Relaxed surfaces of Ni4PtPd (Amm2)

Miller indices refer to the conventional cell with roughly a = 3.6 Å, b = 3.7 Å, c = 11.0 Å. A slab's termination, or an adsorbate's site, needn't be the most stable one. Unless it was free, the lattice is the bulk crystal's, which may come from another functional.

A (113) slab (20 Ni, 5 Pd and 5 Pt atoms, net moment 21.4 μB), relaxed in r2SCAN with the first 6 atoms held:
30
Lattice="5.1578 0 0 1.2049 6.7353 0 0 0 22.7945" pbc="T T F"
Ni 1.43 0.807 11.392
Ni 4.009 0.811 11.395
Ni 2.692 3.018 11.368
Pd 5.271 3.009 11.362
Ni 1.374 5.355 11.433
Pt 3.953 5.351 11.43
Pd 5.169 5.938 7.099
Pt 2.628 1.574 7.194
Ni 5.227 1.587 7.227
Ni 1.302 3.723 7.213
Ni 3.961 3.717 7.22
Ni 2.597 6.024 7.211
Ni 5.212 4.495 9.239
Pt 0.105 0.072 9.316
Ni 2.697 0.085 9.29
Ni 1.377 2.281 9.28
Ni 3.96 2.28 9.284
Pd 2.639 4.485 9.27
Pd 2.751 1.544 13.459
Ni 5.332 1.536 13.524
Pt 1.433 3.872 13.526
Ni 4.015 3.868 13.54
Ni 2.689 6.077 13.518
Ni 5.276 6.072 13.503
Ni 2.811 0.046 15.546
Pd 0.251 0.058 15.642
Ni 1.486 2.364 15.606
Ni 2.79 4.601 15.574
Ni 5.271 4.623 15.568
Pt 4.071 2.409 15.65

A (001) slab (8 Ni, 2 Pd and 2 Pt atoms, net moment 8.2 μB), relaxed in r2SCAN with the first 4 atoms held:
12
Lattice="3.607 0 0 0 3.6867 0 0 0 23.3629" pbc="T T F"
Pd 0 0 10.698
Ni 1.804 1.843 10.709
Ni 1.804 0 12.66
Pt 0 1.843 12.654
Pt 0 0 7.147
Ni 1.804 1.843 7.257
Ni 1.804 0 8.905
Ni 0 1.843 8.902
Ni 0 0 14.433
Ni 1.804 1.843 14.441
Ni 1.804 0 16.014
Pd 0 1.843 16.249

A (115) slab (28 Ni, 7 Pd and 7 Pt atoms, net moment 29.5 μB), relaxed in r2SCAN with the first 14 atoms held:
42
Lattice="5.1578 0 0 -1.4304 8.4826 0 0 0 25.372" pbc="T T F"
Ni 1.374 0.644 11.005
Ni 3.953 0.641 11.001
Ni 0.056 2.788 11.528
Pd 2.635 2.781 11.52
Pt 1.318 5.032 12.168
Ni 3.897 5.036 12.172
Ni 0 7.164 12.677
Ni 2.579 7.167 12.681
Pd 0.113 0.822 13.196
Ni 2.692 0.829 13.204
Ni 1.374 3.077 13.848
Pt 3.953 3.073 13.844
Ni 0.056 5.208 14.357
Ni 2.635 5.205 14.353
Pt 0.009 2.429 7.206
Ni 2.587 2.507 7.277
Ni 1.301 4.514 7.71
Ni 3.847 4.521 7.713
Pd 2.536 6.651 8.119
Ni -0.044 6.723 8.242
Pt 2.62 0.419 8.72
Ni 0.061 0.442 8.797
Ni 1.314 2.563 9.35
Ni 3.904 2.557 9.354
Pd -0.003 4.751 9.891
Ni 2.581 4.757 9.853
Ni 1.27 7.007 10.48
Pt 3.832 7.017 10.488
Pd 1.311 7.32 14.866
Ni 3.881 7.331 14.891
Pt 1.434 1.107 15.475
Ni 4.006 1.109 15.508
Ni 0.135 3.288 16.013
Ni 2.674 3.301 16.018
Ni 1.388 5.421 16.543
Pd 3.981 5.429 16.691
Ni 0.051 7.632 17.15
Pt 2.634 7.68 17.198
Ni 2.74 1.292 17.636
Ni 0.162 1.307 17.659
Ni 4.009 3.281 18.042
Pd 1.427 3.469 18.2

A (111) slab (20 Ni, 5 Pd and 5 Pt atoms, net moment 20.9 μB), relaxed in r2SCAN with the first 10 atoms held:
30
Lattice="5.1578 0 0 -1.3176 5.6629 0 0 0 25.9864" pbc="T T F"
Ni 1.374 0.861 11.315
Pd 3.953 0.85 11.312
Ni 1.374 4.486 12.162
Ni 3.953 4.482 12.161
Pt 0.113 2.462 13.013
Ni 2.692 2.467 13.014
Pd 1.43 0.264 13.823
Ni 4.009 0.274 13.825
Ni 1.43 3.895 14.672
Ni 4.009 3.899 14.673
Ni 3.772 5.629 7.343
Ni 1.391 5.62 7.359
Pt -0.021 3.648 7.976
Ni 2.597 3.627 7.994
Pd 1.323 1.504 8.746
Ni 3.896 1.54 8.762
Ni 1.317 5.082 9.653
Ni 3.907 5.093 9.664
Ni 0.058 3.04 10.51
Pt 2.632 3.035 10.523
Ni 0.167 1.91 15.544
Pt 2.743 1.899 15.527
Pd 2.752 5.344 16.288
Ni 0.167 5.343 16.368
Ni 1.482 3.281 17.198
Ni 4.06 3.251 17.212
Ni 2.792 1.211 18.044
Pt 0.223 1.259 18.07
Ni 2.791 4.784 18.724
Pd 0.243 4.721 18.838
